Relaxed surfaces of In2S (R-3m)

Miller indices refer to the conventional cell with roughly a = 4.0 Å, c = 34.3 Å. A slab's termination, or an adsorbate's site, needn't be the most stable one. Unless it was free, the lattice is the bulk crystal's, which may come from another functional.

A (10-17) slab (12 In and 6 S atoms), relaxed in RPBE:
18
Lattice="4.1764 0 0 -2.0882 14.7146 0 0 0 20.7502" pbc="T T F"
In 2.088 11.117 7.199
In 0 0.383 7.393
In 0 8.042 7.479
S 0 13.051 7.585
In 0 4.058 7.751
S 2.088 6.065 7.777
In 2.088 2.409 10.223
S 0 0.37 10.326
In 0 13.054 10.265
S 0 8.316 10.425
In 2.088 6.276 10.527
In 2.088 10.345 10.485
S 2.088 2.62 12.973
In 0 4.628 13
S 2.088 10.349 13.165
In 0 0.643 13.271
In 0 8.302 13.357
In 0 12.282 13.551

A (10-17) slab with C added as an adsorbate (1 C, 24 In and 12 S atoms), relaxed in RPBE with the first 18 atoms held:
37
Lattice="8.3528 0 0 -2.0882 14.7146 0 0 0 20.7502" pbc="T T F"
In 2.088 11.117 5.949
In 6.265 11.117 5.949
In 0 0.383 6.143
In 4.176 0.383 6.143
In 0 8.042 6.229
In 4.176 8.042 6.229
S 0 13.051 6.335
S 4.176 13.051 6.335
In 0 4.058 6.501
In 4.176 4.058 6.501
S 2.088 6.065 6.527
S 6.265 6.065 6.527
In 2.088 2.409 8.973
In 6.265 2.409 8.973
In 0 13.054 9.015
In 4.176 13.054 9.015
S 0 0.37 9.076
S 4.176 0.37 9.076
S 0.001 8.438 9.038
S 4.238 8.472 9.012
In 6.473 6.389 9.162
In 2.15 6.454 9.195
In 2.174 10.434 9.241
In 6.304 10.445 9.23
In 4.458 4.64 10.669
In 0.075 4.575 10.93
C 1.471 2.821 11.265
S 6.373 2.881 11.707
In 4.253 8.02 11.844
In 0.117 8.028 11.892
S 2.159 10.086 11.896
S 6.352 10.079 11.895
In 0.167 0.949 11.951
In 4.58 0.708 12.07
S 2.921 3.092 12.157
In 0.042 12.094 12.285
In 4.28 12.088 12.322

A (10-17) slab with C added as an adsorbate (1 C, 24 In and 12 S atoms), relaxed in RPBE with the first 18 atoms held:
37
Lattice="8.3528 0 0 -2.0882 14.7146 0 0 0 20.7502" pbc="T T F"
In 2.088 11.117 5.949
In 6.265 11.117 5.949
In 0 0.383 6.143
In 4.176 0.383 6.143
In 0 8.042 6.229
In 4.176 8.042 6.229
S 0 13.051 6.335
S 4.176 13.051 6.335
In 0 4.058 6.501
In 4.176 4.058 6.501
S 2.088 6.065 6.527
S 6.265 6.065 6.527
In 2.088 2.409 8.973
In 6.265 2.409 8.973
In 0 13.054 9.015
In 4.176 13.054 9.015
S 0 0.37 9.076
S 4.176 0.37 9.076
S 0.101 8.725 8.853
In 1.928 6.941 9.065
S 4.276 8.156 9.094
In 5.888 5.934 9.169
In 6.279 10.505 9.301
In 2.071 10.584 9.253
In -0.22 4.829 10.735
In 3.501 4.613 10.816
C 1.65 5.903 10.989
S 6.787 2.885 11.671
S 2.507 2.399 11.793
S 2.259 10.136 11.835
S 6.332 10.249 11.909
In 4.602 0.715 12.029
In 0.187 0.722 12.069
In 4.548 8.225 12.051
In 0.199 11.98 12.347
In 4.29 12.157 12.409
In 1.548 7.298 12.921

A (10-17) slab (24 In and 12 S atoms), relaxed in RPBE with the first 18 atoms held:
36
Lattice="8.3528 0 0 -2.0882 14.7146 0 0 0 20.7502" pbc="T T F"
In 2.088 11.117 5.949
In 6.265 11.117 5.949
In 0 0.383 6.143
In 4.176 0.383 6.143
In 0 8.042 6.229
In 4.176 8.042 6.229
S 0 13.051 6.335
S 4.176 13.051 6.335
In 0 4.058 6.501
In 4.176 4.058 6.501
S 2.088 6.065 6.527
S 6.265 6.065 6.527
In 2.088 2.409 8.973
In 6.265 2.409 8.973
In 0 13.054 9.015
In 4.176 13.054 9.015
S 0 0.37 9.076
S 4.176 0.37 9.076
S 0.018 8.534 9.044
S 4.18 8.239 9.124
In 2.149 10.379 9.22
In 6.219 10.374 9.218
In 1.945 6.315 9.264
In 6.422 6.312 9.264
In 4.173 4.435 11.017
S 2.123 2.638 11.753
S 6.233 2.601 11.753
In 0.021 8.206 11.948
S 2.14 10.242 11.903
S 6.23 10.21 11.894
In 0.007 0.617 11.987
In 4.178 8.101 11.972
In 4.163 0.608 12.052
In -0.012 4.537 12.211
In 0.001 12.135 12.305
In 4.198 12.181 12.317

A (10-17) slab with H added as an adsorbate (1 H, 24 In and 12 S atoms), relaxed in RPBE with the first 18 atoms held:
37
Lattice="8.3528 0 0 -2.0882 14.7146 0 0 0 20.7502" pbc="T T F"
In 2.088 11.117 5.949
In 6.265 11.117 5.949
In 0 0.383 6.143
In 4.176 0.383 6.143
In 0 8.042 6.229
In 4.176 8.042 6.229
S 0 13.051 6.335
S 4.176 13.051 6.335
In 0 4.058 6.501
In 4.176 4.058 6.501
S 2.088 6.065 6.527
S 6.265 6.065 6.527
In 2.088 2.409 8.973
In 6.265 2.409 8.973
In 0 13.054 9.015
In 4.176 13.054 9.015
S 0 0.37 9.076
S 4.176 0.37 9.076
S 4.171 8.42 9.135
H -0.003 3.947 9.182
S 0.004 8.262 9.172
In 2.065 10.369 9.244
In 6.288 10.373 9.244
In 2.168 6.298 9.26
In 6.191 6.296 9.259
In 0.008 4.578 11.22
S 2.066 2.652 11.696
S 6.286 2.653 11.698
In 4.18 4.661 11.828
S 2.092 10.359 11.923
S 6.265 10.36 11.928
In -0.002 0.696 12.046
In 4.18 0.673 11.97
In 0.01 8.18 12.075
In 4.183 8.336 12.073
In 0.003 12.286 12.24
In 4.182 12.299 12.211

A (10-17) slab with H added as an adsorbate (1 H, 24 In and 12 S atoms), relaxed in RPBE with the first 18 atoms held:
37
Lattice="8.3528 0 0 -2.0882 14.7146 0 0 0 20.7502" pbc="T T F"
In 2.088 11.117 5.949
In 6.265 11.117 5.949
In 0 0.383 6.143
In 4.176 0.383 6.143
In 0 8.042 6.229
In 4.176 8.042 6.229
S 0 13.051 6.335
S 4.176 13.051 6.335
In 0 4.058 6.501
In 4.176 4.058 6.501
S 2.088 6.065 6.527
S 6.265 6.065 6.527
In 2.088 2.409 8.973
In 6.265 2.409 8.973
In 0 13.054 9.015
In 4.176 13.054 9.015
S 0 0.37 9.076
S 4.176 0.37 9.076
H 4.181 4.866 8.871
S -0.003 8.618 9.038
In 2.314 6.027 9.22
In 6.046 6.044 9.225
S 4.171 8.256 9.184
In 2.09 10.356 9.195
In 6.261 10.355 9.197
In 0.013 4.729 11.597
S 2.124 2.562 11.73
S 6.235 2.586 11.722
In 4.176 4.549 11.827
In -0.009 8.288 11.837
S 2.072 10.382 11.906
S 6.277 10.376 11.907
In -0.005 0.637 12.017
In 4.184 0.609 11.996
In 4.176 8.337 12.12
In 0.004 12.301 12.218
In 4.168 12.311 12.203

A (10-17) slab (24 In and 12 S atoms), relaxed in RPBE with the first 18 atoms held:
36
Lattice="8.3528 0 0 -2.0882 14.7146 0 0 0 20.7502" pbc="T T F"
In 2.088 11.117 5.949
In 6.265 11.117 5.949
In 0 0.383 6.143
In 4.176 0.383 6.143
In 0 8.042 6.229
In 4.176 8.042 6.229
S 0 13.051 6.335
S 4.176 13.051 6.335
In 0 4.058 6.501
In 4.176 4.058 6.501
S 2.088 6.065 6.527
S 6.265 6.065 6.527
In 2.088 2.409 8.973
In 6.265 2.409 8.973
In 0 13.054 9.015
In 4.176 13.054 9.015
S 0 0.37 9.076
S 4.176 0.37 9.076
S 4.18 8.378 9.146
S -0.001 8.264 9.179
In 2.07 10.338 9.224
In 6.289 10.339 9.226
In 2.148 6.269 9.269
In 6.206 6.266 9.271
In 0.004 4.616 11.559
S 2.081 2.613 11.725
S 6.272 2.628 11.722
In 4.172 4.614 11.885
S 2.074 10.342 11.904
S 6.282 10.349 11.907
In -0.006 0.643 12.034
In 4.18 0.64 12.015
In -0.001 8.274 12.092
In 4.181 8.313 12.087
In 0.006 12.289 12.283
In 4.177 12.272 12.271
